Relaxed point defects in ZrLu2O5 (C2/c)

Each is one defect in a periodic cell, named by the atoms that it adds and removes. Nearby atoms may have rearranged, and its site needn't be the most stable one. Unless it was free, the lattice is the bulk crystal's, which may come from another functional.

Zr in place of one O atom (Lu20O49Zr11, charge +2, atomic moments summing to 1.5 μB), loosely relaxed in r2SCAN:
80
Lattice="-5.7057 8.2097 0.2574 8.8231 0 6.6143 8.2939 2.7366 -7.3866" pbc="T T T"
O 7.305 4.486 -6.984
O 4.406 6.492 -6.167
Lu 6.039 5.265 -5.36
O 1.873 9.938 -5.353
Lu 3.35 8.319 -5.34
O 5.314 9.073 -4.781
O 5.265 3.457 -4.65
O 7.934 4.505 -4.195
O 2.271 7.261 -3.881
Zr 6.975 2.661 -3.762
O 11.729 3.67 -3.661
Zr 7.012 8.199 -3.703
O 6.046 6.366 -3.432
O 0.303 9.08 -3.169
O 8.683 7.29 -2.955
O 2.967 10.073 -2.613
O 2.898 4.652 -2.536
Lu 13.684 2.72 -2.385
O 12.104 6.527 -2.286
Lu 7.94 5.412 -2.161
Lu 10.456 8.135 -2.186
Lu 10.463 2.752 -2.134
O 6.368 3.728 -2.016
O 6.311 9.28 -2.022
Lu 2.25 2.701 -1.931
Lu 4.762 5.44 -1.906
Lu 2.235 8.187 -1.867
O 0.635 6.552 -1.849
Lu -0.963 8.179 -1.621
O 9.839 4.718 -1.466
O 9.816 10.051 -1.493
O 4.052 1.879 -1.197
O 4.059 7.35 -1.23
O 12.464 3.72 -0.849
O 6.696 6.42 -0.667
Zr 11.477 5.511 -0.5
O 1.026 3.589 -0.324
Zr 5.66 8.202 -0.255
O 0.931 9.075 -0.342
Zr 5.699 2.714 -0.247
Zr 0.349 5.474 -0.151
O 10.41 1.832 -0.128
O 10.494 7.332 -0.097
O 4.729 4.532 0.102
O -1.078 7.147 0.399
O 7.365 3.573 0.66
O 7.326 9.037 0.672
Zr -2.319 5.321 0.814
O 1.751 6.368 0.945
O 1.64 0.827 1.01
Lu 12.312 2.713 1.118
O 10.816 4.478 1.265
Lu 6.66 5.479 1.323
Lu 9.161 2.772 1.416
Lu 9.103 8.212 1.4
O 5.039 7.176 1.514
O 5.065 1.689 1.553
Lu 0.932 2.694 1.697
Lu 3.517 5.43 1.669
Lu 0.937 8.223 1.71
O 8.479 6.275 2.04
Lu -2.225 8.305 1.971
O 8.439 0.877 2.095
O 2.761 3.54 2.372
O 11.061 1.828 2.657
O 5.381 4.516 2.833
Zr 10.127 5.453 3.008
O -0.306 7.274 3.237
Zr 4.423 2.72 3.342
Zr 4.385 8.245 3.262
O 9.136 3.667 3.458
O 3.437 6.392 3.698
O 6.048 7.442 4.2
O 6.078 1.895 4.294
Lu 5.298 5.533 4.733
O 9.461 1.026 4.832
Lu 7.884 2.728 5.008
O 7.208 4.755 5.491
O 4.325 6.402 6.585
Zr 3.157 8.19 6.837

Zr in place of one O atom (Lu20O49Zr11, charge +4), loosely relaxed in r2SCAN:
80
Lattice="-5.7057 8.2097 0.2574 8.8231 0 6.6143 8.2939 2.7366 -7.3866" pbc="T T T"
O 7.336 4.493 -6.981
O 4.471 6.575 -6.166
Lu 6.057 5.275 -5.363
O 1.863 9.946 -5.361
Lu 3.305 8.346 -5.203
O 5.358 9.042 -4.842
O 5.269 3.493 -4.656
O 7.928 4.513 -4.203
Zr 6.959 2.666 -3.756
O 2.26 7.246 -3.819
O 11.721 3.664 -3.65
Zr 6.985 8.205 -3.675
O 6.036 6.378 -3.455
O 0.284 9.085 -3.184
O 8.665 7.298 -2.982
O 2.981 10.031 -2.669
O 2.872 4.664 -2.508
Lu 13.691 2.707 -2.361
O 12.139 6.551 -2.291
Lu 7.934 5.41 -2.171
Lu 10.441 8.116 -2.206
Lu 10.444 2.752 -2.129
O 6.373 3.718 -2.02
O 6.296 9.277 -2.04
Lu 2.255 2.713 -1.908
Lu 4.754 5.445 -1.922
O 0.604 6.531 -1.819
Lu 2.228 8.187 -1.828
Lu -0.966 8.203 -1.641
O 9.857 4.752 -1.48
O 9.854 10.045 -1.506
O 4.041 1.87 -1.174
O 4.047 7.342 -1.207
O -1.672 4.666 -0.968
O 12.49 3.753 -0.839
O 6.694 6.441 -0.696
Zr 11.472 5.522 -0.505
O 1.011 3.606 -0.294
O 0.891 9.034 -0.316
Zr 5.695 2.712 -0.244
Zr 5.642 8.204 -0.236
O 10.405 1.844 -0.129
Zr 0.365 5.479 -0.149
O 10.551 7.37 -0.08
O 4.73 4.531 0.08
Zr -5.667 8.198 0.249
O -1.166 7.026 0.388
O 7.383 3.564 0.621
O 7.326 9.061 0.637
Zr -2.533 5.433 0.665
O 1.654 0.803 1.036
O 1.719 6.365 0.961
Lu 12.316 2.724 1.118
O 10.823 4.495 1.263
Lu 6.686 5.475 1.266
Lu 9.167 2.786 1.416
Lu 9.081 8.216 1.38
O 5.049 7.172 1.523
O 5.07 1.676 1.56
Lu 3.523 5.429 1.635
Lu 0.969 2.667 1.716
Lu 0.962 8.25 1.762
O 8.479 6.279 2.033
Lu -2.197 8.317 2.001
O 8.454 0.898 2.124
O 2.779 3.548 2.379
O 11.075 1.843 2.675
O 5.415 4.472 2.765
Zr 10.118 5.443 3
O -0.326 7.262 3.23
Zr 4.42 2.695 3.347
Zr 4.407 8.275 3.263
O 9.116 3.677 3.475
O 3.456 6.383 3.7
O 6.063 7.426 4.19
O 6.084 1.862 4.277
Lu 5.278 5.518 4.554
O 9.48 1.013 4.851
Lu 7.895 2.667 4.977
O 4.477 6.38 6.658

Zr in place of one O atom (Lu20O49Zr11, charge +6), loosely relaxed in r2SCAN:
80
Lattice="-5.7057 8.2097 0.2574 8.8231 0 6.6143 8.2939 2.7366 -7.3866" pbc="T T T"
Lu 6.101 5.601 -5.681
Lu 3.532 8.221 -5.441
O 1.895 9.962 -5.388
O 5.447 8.943 -4.905
O 5.251 3.775 -4.62
O 7.978 4.586 -4.095
Zr 7.102 2.77 -3.941
O 2.26 7.258 -3.895
Zr 7.013 8.173 -3.779
O 11.716 3.581 -3.663
O 5.995 6.386 -3.579
O 0.358 9.186 -3.207
O 8.73 1.986 -3.007
Lu 4.889 4.845 -2.781
O 8.641 7.323 -2.814
Lu 13.634 2.601 -2.416
O 2.79 4.629 -2.358
O 12.043 6.484 -2.27
Lu 2.182 2.544 -2.087
Lu 10.494 2.735 -2.091
O 6.439 3.678 -2.011
Lu 7.959 5.445 -1.991
Lu 10.411 8.189 -2.03
Lu 2.153 8.468 -2.049
O 6.305 9.159 -2.05
Lu -0.994 8.297 -1.747
O 0.908 6.333 -1.555
O 4.087 2.006 -1.386
O 9.758 10.127 -1.388
O 9.751 4.578 -1.317
O 3.892 7.354 -1.283
O 12.427 3.659 -0.9
O -1.6 4.559 -0.949
Zr 2.874 5.813 -0.699
Zr 11.43 5.473 -0.495
O 6.76 6.407 -0.479
O 0.921 9.16 -0.368
Zr 5.733 8.145 -0.291
Zr 5.653 2.749 -0.197
O 10.429 1.759 -0.109
O 10.417 7.243 -0.064
O 4.314 4.585 0.014
Zr -0.306 5.624 0.124
O -0.758 1.995 0.294
O -1.078 7.374 0.295
O 13.066 6.351 0.414
O 7.318 9.006 0.675
O 7.255 3.638 0.756
O 1.646 0.849 0.983
O 1.724 6.103 0.965
Lu 12.35 2.709 1.055
Lu 9.144 2.786 1.336
O 10.815 4.437 1.368
Lu 9.159 8.239 1.379
O 5.039 1.686 1.522
Lu 6.642 5.557 1.515
O 4.883 7.079 1.482
O -0.526 4.414 1.745
Lu 0.931 8.308 1.715
Lu 0.918 2.644 1.859
Lu -2.279 8.197 1.972
O 8.45 0.905 2.117
Lu 3.51 5.313 2.131
O 8.403 6.409 2.307
O 2.769 3.404 2.415
O 11.163 1.754 2.633
O 5.358 4.495 2.986
Zr 10.049 5.496 2.988
O -0.289 7.212 3.135
Zr 4.393 8.166 3.222
Zr 4.395 2.617 3.421
O 9.178 3.632 3.483
O 3.407 6.451 3.874
O 6.057 1.72 4.19
O 6.04 7.354 4.224
O 9.471 1.036 4.79
Lu 7.795 2.606 4.799
Lu 5.333 5.464 5.029
O 4.115 6.404 6.553
Zr 3.183 8.21 6.815

Zr in place of one O atom (Lu20O49Zr11, charge -2), loosely relaxed in r2SCAN:
80
Lattice="-5.7057 8.2097 0.2574 8.8231 0 6.6143 8.2939 2.7366 -7.3866" pbc="T T T"
O 7.292 4.634 -7.058
Lu 3.553 8.253 -5.624
Lu 6.079 5.499 -5.5
O 1.95 9.819 -5.306
O 5.311 3.633 -4.784
Zr 9.452 2.833 -4.731
O 5.242 9.174 -4.607
O 8.06 4.635 -4.165
O 2.337 7.253 -3.982
Zr 6.927 2.744 -3.811
Zr 6.952 8.242 -3.831
O 11.621 3.595 -3.673
Zr 1.335 5.47 -3.587
O 6.016 6.402 -3.449
O 0.324 9.061 -3.185
O 8.597 7.424 -2.837
O 8.635 1.935 -2.73
O 2.959 4.626 -2.59
Lu 13.664 2.735 -2.433
O 11.997 6.444 -2.35
Lu 7.963 5.491 -2.171
Lu 10.445 8.278 -2.162
Lu 10.513 2.709 -1.999
O 6.351 3.825 -2.008
Lu 2.245 8.193 -1.959
O 6.375 9.235 -1.987
Lu 2.256 2.708 -1.884
Lu 4.776 5.466 -1.91
O 0.662 6.497 -1.822
Lu -0.95 8.165 -1.703
O 9.747 4.623 -1.412
O 9.686 10.092 -1.369
O 4.114 1.886 -1.271
O 4.069 7.379 -1.208
O 12.387 3.634 -0.881
Zr 11.432 5.493 -0.556
O 6.699 6.386 -0.608
O 0.998 3.7 -0.42
O 1.016 9.127 -0.387
Zr 5.739 2.736 -0.287
O 10.412 7.244 -0.161
Zr 5.744 8.186 -0.236
Zr -0.005 5.468 -0.059
O 10.45 1.761 -0.03
Zr 0.144 0.028 0.077
O 4.715 4.537 0.107
O -0.969 7.267 0.291
O 13.107 6.305 0.357
O 7.372 3.572 0.711
O 7.357 9.023 0.761
O 1.65 6.338 0.898
Lu 12.356 2.74 1.148
O 10.789 4.433 1.27
Lu 9.185 2.765 1.435
Lu 6.647 5.469 1.41
Lu 9.215 8.214 1.39
O 5.109 1.722 1.493
O 5.074 7.185 1.534
Lu 0.924 2.827 1.591
Lu 3.474 5.534 1.623
Lu 0.982 8.227 1.631
O -0.723 4.538 1.746
Lu -2.114 8.234 1.812
O 8.474 0.86 2.12
O 8.487 6.287 2.079
O 2.66 3.747 2.389
O 11.135 1.807 2.707
O 5.331 4.52 2.865
Zr 4.243 2.688 3.203
O -0.303 7.309 3.16
Zr 4.426 8.211 3.339
O 9.149 3.661 3.43
O 3.384 6.438 3.638
O 5.986 1.92 4.225
O 6.068 7.3 4.219
O 9.526 1.037 4.837
Lu 7.846 2.673 4.928
Lu 5.32 5.37 4.881
O 7.185 4.625 5.573
O 4.03 6.273 6.331

Zr in place of one O atom (Lu20O49Zr11, charge -4), loosely relaxed in r2SCAN:
80
Lattice="-5.7057 8.2097 0.2574 8.8231 0 6.6143 8.2939 2.7366 -7.3866" pbc="T T T"
O 7.374 4.508 -6.992
Lu 6.11 5.443 -5.499
Lu 3.496 8.174 -5.425
O 1.944 9.86 -5.344
O 5.343 3.538 -4.803
O 5.149 9.136 -4.573
O 8.086 4.315 -4.273
O 2.234 7.237 -3.938
Zr 6.981 2.673 -3.759
O 11.721 3.692 -3.684
Zr 6.726 8.134 -3.573
O 5.964 6.193 -3.487
O 0.19 9.102 -3.263
O 2.89 4.621 -2.648
O 2.855 10.026 -2.506
Lu 13.676 2.766 -2.444
Lu 7.958 5.527 -2.377
O 8.492 7.616 -2.313
Lu 10.394 2.715 -2.214
O 12.068 6.519 -2.246
Lu 2.204 2.669 -2.017
O 6.34 3.755 -2.045
O 0.488 6.491 -1.99
Lu 10.505 8.248 -1.971
Lu 4.737 5.403 -1.904
O 6.354 9.481 -1.915
Lu 2.213 8.01 -1.816
Lu -1.005 8.152 -1.686
O 4.272 7.476 -1.567
O 9.759 4.68 -1.537
O 9.798 10.191 -1.418
O 4.022 1.902 -1.298
O 12.447 3.694 -0.844
O -1.665 4.564 -0.771
O 6.611 6.306 -0.674
O 0.979 3.516 -0.51
Zr 11.425 5.441 -0.52
O 0.883 9.176 -0.529
Zr 5.658 2.685 -0.261
Zr 5.725 8.207 -0.349
O 10.378 1.817 -0.168
O 2.148 6.782 0.024
O 10.483 7.24 -0.032
O 4.628 4.486 0.099
Zr 0.224 5.489 0.066
O -0.965 7.361 0.323
Zr -5.628 8.203 0.304
O 13.076 6.284 0.481
O 7.289 3.538 0.716
O 7.341 9.025 0.7
O 1.78 0.751 0.897
Lu 12.335 2.721 1.118
O 10.731 4.395 1.232
Lu 6.541 5.462 1.34
Lu 9.13 2.708 1.369
Lu 9.143 8.198 1.399
O 4.998 1.732 1.52
Lu 3.281 5.563 1.465
O 4.985 7.197 1.452
Lu 0.957 8.1 1.462
Lu 1.02 2.699 1.561
O 8.412 6.251 1.951
Lu -2.143 8.098 1.988
O 2.714 9.028 2.3
O 2.677 3.642 2.548
O 11.042 1.747 2.606
Zr 0.858 5.348 2.829
O 5.405 4.572 2.977
Zr 10.029 5.451 3.015
O -0.258 7.337 3.237
Zr 4.385 2.774 3.274
Zr 4.307 8.123 3.266
O 9.074 3.619 3.378
O 3.147 6.421 3.583
O 5.975 7.292 4.243
O 6.022 2.004 4.345
O 9.46 0.958 4.804
Lu 7.901 2.758 5.024
Lu 5.427 5.36 5.037
O 4.124 6.349 6.508

Zr in place of one O atom (Lu20O49Zr11, charge +3, atomic moments summing to 0.8 μB), loosely relaxed in r2SCAN:
80
Lattice="-5.7057 8.2097 0.2574 8.8231 0 6.6143 8.2939 2.7366 -7.3866" pbc="T T T"
O 7.318 4.503 -6.98
O 4.474 6.524 -6.195
O 1.886 9.94 -5.355
Lu 6.047 5.254 -5.341
Lu 3.352 8.322 -5.307
O 5.352 9.066 -4.813
O 5.268 3.471 -4.643
O 7.928 4.509 -4.193
O 2.276 7.259 -3.868
Zr 6.976 2.654 -3.752
Zr 6.982 8.192 -3.653
O 11.73 3.67 -3.646
O 6.035 6.361 -3.427
O 0.295 9.081 -3.183
O 8.665 7.282 -2.97
O 2.972 10.058 -2.619
O 2.877 4.669 -2.517
Lu 13.69 2.708 -2.374
O 12.118 6.541 -2.292
Lu 10.443 8.121 -2.211
Lu 10.457 2.754 -2.124
Lu 7.934 5.397 -2.148
O 6.369 3.718 -2.015
O 6.298 9.276 -2.021
Lu 2.246 2.718 -1.916
Lu 4.751 5.437 -1.9
O 0.596 6.554 -1.859
Lu 2.227 8.18 -1.855
Lu -0.974 8.204 -1.634
O 9.854 4.736 -1.469
O 9.842 10.045 -1.494
O 4.045 1.89 -1.19
O 4.05 7.347 -1.218
O 12.482 3.732 -0.844
O 6.69 6.43 -0.675
Zr 11.486 5.516 -0.508
O 1.007 3.596 -0.303
O 0.906 9.05 -0.331
Zr 5.699 2.711 -0.239
Zr 0.34 5.475 -0.181
Zr 5.643 8.199 -0.233
O 10.412 1.841 -0.121
O 10.535 7.355 -0.102
O 4.728 4.529 0.102
Zr -5.653 8.19 0.239
O -1.149 7.106 0.393
O 7.376 3.576 0.638
O 7.326 9.047 0.655
Zr -2.386 5.379 0.751
O 1.718 6.354 0.946
O 1.644 0.83 1.029
Lu 12.315 2.715 1.121
O 10.83 4.49 1.261
Lu 6.668 5.479 1.307
Lu 9.162 2.783 1.417
Lu 9.103 8.219 1.378
O 5.033 7.175 1.517
O 5.07 1.682 1.559
Lu 0.949 2.689 1.713
Lu 3.511 5.433 1.654
Lu 0.948 8.226 1.736
O 8.491 6.278 2.01
Lu -2.216 8.328 1.995
O 8.442 0.89 2.106
O 2.767 3.545 2.382
O 11.063 1.841 2.669
O 5.391 4.501 2.808
Zr 10.124 5.458 2.994
O -0.317 7.247 3.236
Zr 4.428 2.717 3.348
Zr 4.392 8.263 3.264
O 9.127 3.679 3.465
O 3.439 6.394 3.697
O 6.065 7.433 4.165
O 6.082 1.86 4.27
Lu 5.29 5.541 4.662
O 9.475 1.017 4.843
Lu 7.883 2.685 4.976
O 7.144 4.669 5.544
O 4.437 6.408 6.621

Zr in place of one O atom (Lu20O49Zr11, charge +1, atomic moments summing to 0.7 μB), loosely relaxed in r2SCAN:
80
Lattice="-5.7057 8.2097 0.2574 8.8231 0 6.6143 8.2939 2.7366 -7.3866" pbc="T T T"
O 7.282 4.476 -6.987
O 4.398 6.461 -6.172
Lu 3.377 8.305 -5.376
Lu 6.045 5.288 -5.346
O 1.882 9.936 -5.349
O 5.279 9.122 -4.744
O 5.263 3.464 -4.638
O 7.947 4.493 -4.19
O 2.281 7.259 -3.892
Zr 6.976 2.664 -3.758
Zr 7.014 8.178 -3.792
O 11.723 3.688 -3.655
O 6.053 6.34 -3.395
O 0.303 9.081 -3.174
O 8.7 7.281 -2.971
O 2.948 10.078 -2.579
O 2.897 4.651 -2.538
Lu 13.673 2.697 -2.394
O 12.11 6.526 -2.282
Lu 7.941 5.427 -2.165
Lu 10.459 8.132 -2.196
Lu 10.464 2.743 -2.138
O 6.37 3.727 -2.008
O 6.303 9.277 -2.023
Lu 2.244 2.701 -1.931
Lu 4.761 5.434 -1.895
O 0.612 6.565 -1.872
Lu 2.231 8.175 -1.873
Lu -0.963 8.182 -1.615
O 9.835 4.709 -1.463
O 9.812 10.045 -1.494
O 4.058 1.898 -1.21
O 4.056 7.344 -1.223
O 12.457 3.706 -0.853
O 6.699 6.414 -0.654
Zr 11.48 5.502 -0.497
O 1.024 3.568 -0.326
Zr 5.679 8.208 -0.285
O 0.933 9.08 -0.347
Zr 5.704 2.715 -0.241
Zr 0.31 5.452 -0.152
O 10.415 1.83 -0.124
O 10.489 7.327 -0.11
O 4.733 4.532 0.115
O -1.093 7.19 0.397
O 7.366 3.575 0.673
O 7.335 9.036 0.678
Zr -2.304 5.341 0.854
O 1.743 6.36 0.945
O 1.635 0.844 1
Lu 12.318 2.712 1.122
O 10.817 4.474 1.268
Lu 6.656 5.486 1.336
Lu 9.166 2.769 1.416
Lu 9.122 8.213 1.397
O 5.039 7.18 1.509
O 5.066 1.7 1.553
Lu 0.928 2.716 1.705
Lu 3.511 5.44 1.668
Lu 0.933 8.211 1.7
O 8.488 6.273 2.02
Lu -2.233 8.317 1.981
O 8.439 0.872 2.088
O 2.767 3.545 2.372
O 11.061 1.826 2.656
O 5.387 4.522 2.848
Zr 10.122 5.462 3.017
O -0.312 7.295 3.228
Zr 4.435 2.73 3.347
Zr 4.387 8.237 3.257
O 9.139 3.663 3.455
O 3.441 6.392 3.696
O 6.057 7.438 4.189
O 6.076 1.883 4.295
O 9.462 1.019 4.827
Lu 5.322 5.534 4.771
Lu 7.881 2.721 5.008
O 7.223 4.735 5.478
O 4.317 6.415 6.579
Zr 3.151 8.194 6.845

Zr in place of one O atom (Lu20O49Zr11, charge +5, atomic moments summing to 0.4 μB), loosely relaxed in r2SCAN:
80
Lattice="-5.7057 8.2097 0.2574 8.8231 0 6.6143 8.2939 2.7366 -7.3866" pbc="T T T"
Lu 6.1 5.564 -5.631
Lu 3.534 8.219 -5.45
O 1.904 9.968 -5.376
O 5.42 8.978 -4.87
O 5.226 3.784 -4.544
O 7.987 4.598 -4.169
Zr 7.104 2.781 -3.916
O 2.251 7.265 -3.928
Zr 7.004 8.202 -3.777
O 11.726 3.587 -3.676
O 6.026 6.4 -3.547
O 0.362 9.185 -3.208
O 8.732 1.988 -2.991
O 8.637 7.367 -2.813
Lu 4.909 4.908 -2.68
O 2.798 4.615 -2.455
Lu 13.641 2.622 -2.407
O 12.073 6.488 -2.26
Lu 10.5 2.741 -2.097
Lu 7.984 5.469 -2.052
Lu 2.183 8.43 -2.061
Lu 2.181 2.567 -1.978
O 6.474 3.687 -2.005
Lu 10.429 8.18 -2.042
O 6.298 9.166 -2.038
Lu -0.948 8.255 -1.724
O 0.893 6.4 -1.608
O 4.103 1.97 -1.375
O 9.774 4.611 -1.38
O 9.753 10.102 -1.388
O 3.865 7.232 -1.283
O 12.42 3.637 -0.874
O -1.638 4.562 -0.947
Zr 2.765 5.694 -0.704
Zr 11.443 5.469 -0.5
O 6.731 6.381 -0.528
O 0.955 9.168 -0.376
Zr 5.703 8.128 -0.29
Zr 5.674 2.728 -0.206
O 10.397 1.736 -0.123
O 10.417 7.242 -0.072
O 4.313 4.566 -0.018
Zr -0.273 5.528 0.108
O -0.85 1.914 0.315
O -1.002 7.339 0.324
O 13.066 6.334 0.444
O 7.286 8.991 0.697
O 7.262 3.625 0.755
O 1.68 0.871 0.915
O 1.738 6.195 0.989
Lu 12.337 2.709 1.102
O 10.78 4.428 1.326
Lu 9.132 2.755 1.356
Lu 9.163 8.256 1.375
O 5.042 1.694 1.523
Lu 6.659 5.549 1.486
O 4.932 7.094 1.507
Lu 0.953 2.687 1.748
Lu 0.936 8.258 1.682
O -0.565 4.416 1.765
Lu -2.262 8.201 1.946
O 8.446 0.867 2.115
Lu 3.524 5.348 2.109
O 8.4 6.422 2.273
O 2.746 3.457 2.482
O 11.115 1.797 2.666
O 5.363 4.507 2.963
Zr 10.038 5.482 2.956
O -0.29 7.236 3.155
Zr 4.413 8.199 3.244
Zr 4.404 2.627 3.407
O 9.126 3.656 3.439
O 3.427 6.453 3.872
O 6.048 1.763 4.249
O 6.053 7.378 4.254
O 9.448 1.034 4.796
Lu 7.812 2.632 4.832
Lu 5.331 5.478 5.012
O 4.116 6.398 6.552
Zr 3.166 8.208 6.825

Zr in place of one O atom (Lu20O49Zr11, charge -1, atomic moments summing to 0.8 μB), loosely relaxed in r2SCAN:
80
Lattice="-5.7057 8.2097 0.2574 8.8231 0 6.6143 8.2939 2.7366 -7.3866" pbc="T T T"
O 7.322 4.613 -7.033
Lu 3.547 8.255 -5.624
Lu 6.074 5.486 -5.5
O 1.925 9.875 -5.299
O 5.298 3.626 -4.769
Zr 9.432 2.81 -4.737
O 5.241 9.183 -4.614
O 8.033 4.584 -4.203
O 2.324 7.272 -3.986
Zr 6.889 2.736 -3.768
Zr 6.948 8.245 -3.838
O 11.545 3.632 -3.748
Zr 1.333 5.474 -3.59
O 6.022 6.401 -3.455
O 0.313 9.071 -3.186
O 8.611 7.419 -2.871
O 8.638 1.941 -2.725
O 2.956 4.637 -2.593
Lu 13.678 2.699 -2.415
O 12.018 6.452 -2.339
Lu 7.956 5.495 -2.192
Lu 10.456 8.269 -2.17
Lu 10.511 2.728 -1.988
O 6.349 3.815 -1.998
O 6.371 9.244 -1.995
Lu 2.26 2.714 -1.891
Lu 4.775 5.468 -1.91
Lu 2.249 8.191 -1.948
O 0.665 6.504 -1.82
Lu -0.951 8.171 -1.701
O 9.746 4.646 -1.42
O 9.721 10.097 -1.391
O 4.105 1.88 -1.245
O 4.071 7.379 -1.211
O 12.382 3.642 -0.897
O 6.708 6.388 -0.619
Zr 11.427 5.497 -0.539
O 1 3.697 -0.417
O 1.013 9.13 -0.378
Zr 5.728 2.736 -0.26
O 10.428 7.266 -0.158
Zr 5.74 8.185 -0.24
Zr -0.005 5.471 -0.073
O 10.449 1.766 -0.035
Zr 0.158 0.03 0.054
O 4.72 4.54 0.108
O -0.979 7.26 0.287
O 13.104 6.317 0.366
O 7.365 3.566 0.725
O 7.359 9.03 0.742
O 1.645 6.316 0.919
Lu 12.347 2.738 1.143
O 10.786 4.437 1.265
Lu 9.18 2.76 1.444
Lu 6.655 5.474 1.406
Lu 9.209 8.219 1.385
O 5.091 1.718 1.513
O 5.071 7.175 1.525
Lu 0.91 2.888 1.603
Lu 3.476 5.51 1.627
Lu 0.984 8.215 1.636
O -0.742 4.536 1.741
Lu -2.131 8.245 1.781
O 8.468 0.856 2.128
O 8.49 6.297 2.073
O 2.721 3.659 2.353
O 11.135 1.803 2.702
O 5.353 4.506 2.88
O -0.326 7.317 3.16
Zr 4.312 2.7 3.264
Zr 4.429 8.205 3.325
O 9.148 3.665 3.435
O 3.397 6.421 3.633
O 6.075 7.304 4.211
O 5.993 1.895 4.257
O 9.54 1.031 4.834
Lu 7.865 2.664 4.945
Lu 5.337 5.389 4.891
O 7.188 4.611 5.58
O 4.035 6.286 6.333

Zr in place of one Lu atom (Lu39O100Zr21, charge +1), loosely relaxed in r2SCAN:
160
Lattice="11.4113 -5.4731 -0.5148 2.5882 10.9462 -7.1292 0.5293 2.7366 14.0009" pbc="T T T"
O 13.367 4.464 -5.867
Lu 9.243 5.492 -5.739
O 7.647 7.188 -5.606
Lu 3.535 8.224 -5.478
O 11.083 6.329 -5.062
O 5.349 9.063 -4.785
O 7.99 4.551 -4.2
Zr 12.713 5.475 -4.086
O 2.277 7.295 -3.941
Zr 7.008 2.737 -3.819
Zr 6.998 8.213 -3.826
O 11.73 3.686 -3.711
Zr 1.304 5.481 -3.573
O 6.017 6.406 -3.445
O 8.656 1.898 -2.852
O 8.65 7.386 -2.863
O 2.935 4.646 -2.585
O 2.943 10.124 -2.608
O 12.064 1.026 -2.293
O 12.083 6.511 -2.318
Lu 7.954 -0.016 -2.165
Lu 10.477 2.738 -2.171
Lu 7.942 5.473 -2.178
Lu 10.479 8.202 -2.17
O 6.358 3.767 -2.036
O 6.359 9.237 -2.038
Lu 2.246 2.727 -1.916
Lu 4.767 5.465 -1.902
Lu 2.242 8.211 -1.918
Lu 4.769 10.933 -1.898
O 9.781 -0.855 -1.454
O 9.772 4.648 -1.491
O 4.06 1.894 -1.223
O 4.062 7.381 -1.229
O 12.393 3.664 -0.897
O 6.69 0.928 -0.636
O 6.684 6.395 -0.631
Zr 11.42 0.027 -0.523
Zr 11.417 5.48 -0.518
Zr 5.705 2.739 -0.264
O 1.024 3.628 -0.292
Zr 5.705 8.212 -0.256
O 10.486 -3.629 -0.107
O 10.43 1.803 -0.142
O 10.435 7.289 -0.147
O 4.718 -0.922 0.119
O 4.708 4.543 0.122
O 4.722 10.022 0.125
O 13.06 6.313 0.447
O 7.343 -1.888 0.701
O 7.344 3.568 0.721
O 7.352 9.047 0.708
O 1.63 0.94 1
O 1.65 6.323 0.96
Lu 12.355 2.762 1.135
O 10.85 -1.078 1.28
O 10.761 4.447 1.258
Lu 9.162 -2.698 1.387
Lu 6.641 0.02 1.387
Lu 9.173 2.744 1.402
Lu 6.636 5.485 1.391
Lu 9.177 8.221 1.398
O 5.041 1.719 1.526
O 5.036 7.175 1.52
Zr 0.927 2.745 1.622
Lu 3.471 0.019 1.656
Lu 3.458 5.475 1.662
Lu 3.472 10.964 1.662
O 8.491 0.811 2.061
O 8.464 6.31 2.08
O 2.647 3.524 2.314
O 2.76 9.058 2.352
O 11.176 -3.624 2.615
O 11.103 1.812 2.666
O 11.099 7.281 2.663
O 5.379 -0.91 2.922
O 5.343 4.541 2.911
O 5.394 10.019 2.926
Zr 10.109 5.475 3.042
Zr 10.127 0.009 3.064
Zr 4.413 2.716 3.32
Zr 4.405 8.21 3.305
O 9.156 -1.819 3.414
O 9.132 3.657 3.424
O 9.137 9.134 3.427
O 3.42 0.924 3.684
O 3.414 6.397 3.682
O 3.431 11.878 3.691
O 11.764 -0.82 4.033
O 11.76 4.642 4.01
O 6.047 1.908 4.265
O 6.051 7.364 4.261
Lu 11.071 -2.737 4.699
Lu 11.056 2.731 4.694
Lu 13.584 5.457 4.698
Lu 11.043 8.194 4.688
O 9.472 1.025 4.825
O 9.465 6.498 4.827
Lu 5.342 5.457 4.949
Lu 5.356 10.936 4.949
Lu 5.352 -0.02 4.959
Lu 7.882 2.727 4.972
Lu 7.874 8.194 4.959
O 3.742 3.763 5.072
O 3.763 9.245 5.091
Lu 2.17 5.479 5.242
O 12.882 1.922 5.399
O 12.887 7.388 5.391
O 7.19 -0.829 5.634
O 7.175 4.642 5.638
O 7.176 10.109 5.642
O 1.473 1.9 5.911
O 9.817 -1.806 6.234
O 9.803 3.663 6.233
O 9.809 9.138 6.235
Zr 14.516 8.195 6.339
O 4.101 0.929 6.491
O 4.098 6.402 6.49
O 4.129 11.9 6.505
Zr 8.829 0.003 6.621
Zr 8.821 5.477 6.614
Zr 8.816 10.944 6.608
O 13.559 4.568 6.732
Zr 3.118 2.74 6.874
Zr 3.123 8.218 6.875
O 7.842 1.812 6.993
O 7.845 7.29 6.991
O 2.135 4.55 7.259
O 10.476 0.841 7.582
O 10.475 6.316 7.572
O 4.771 3.578 7.825
O 4.769 9.051 7.839
Lu 9.772 -2.72 8.262
Lu 12.298 0.015 8.283
Lu 9.768 2.754 8.265
Lu 12.297 5.491 8.269
O 8.179 -1.025 8.394
O 8.179 4.451 8.396
Lu 4.063 0.015 8.519
Lu 6.591 2.752 8.533
Lu 4.066 5.486 8.519
Lu 6.594 8.221 8.534
O 2.471 1.716 8.656
O 2.475 7.189 8.659
O 11.588 -1.889 8.977
O 11.592 3.584 8.96
O 5.886 0.841 9.217
O 5.888 6.31 9.22
O 8.524 1.809 9.807
O 2.814 4.553 10.065
Zr 7.528 0.003 10.178
O 12.263 0.933 10.325
Zr 1.831 2.738 10.434
O 6.559 3.662 10.559
O 9.176 -0.84 11.15
O 3.474 1.9 11.396
Lu 10.997 -0.025 11.83
O 6.887 1.027 11.961
Lu 5.301 2.722 12.09
O 1.188 3.767 12.235
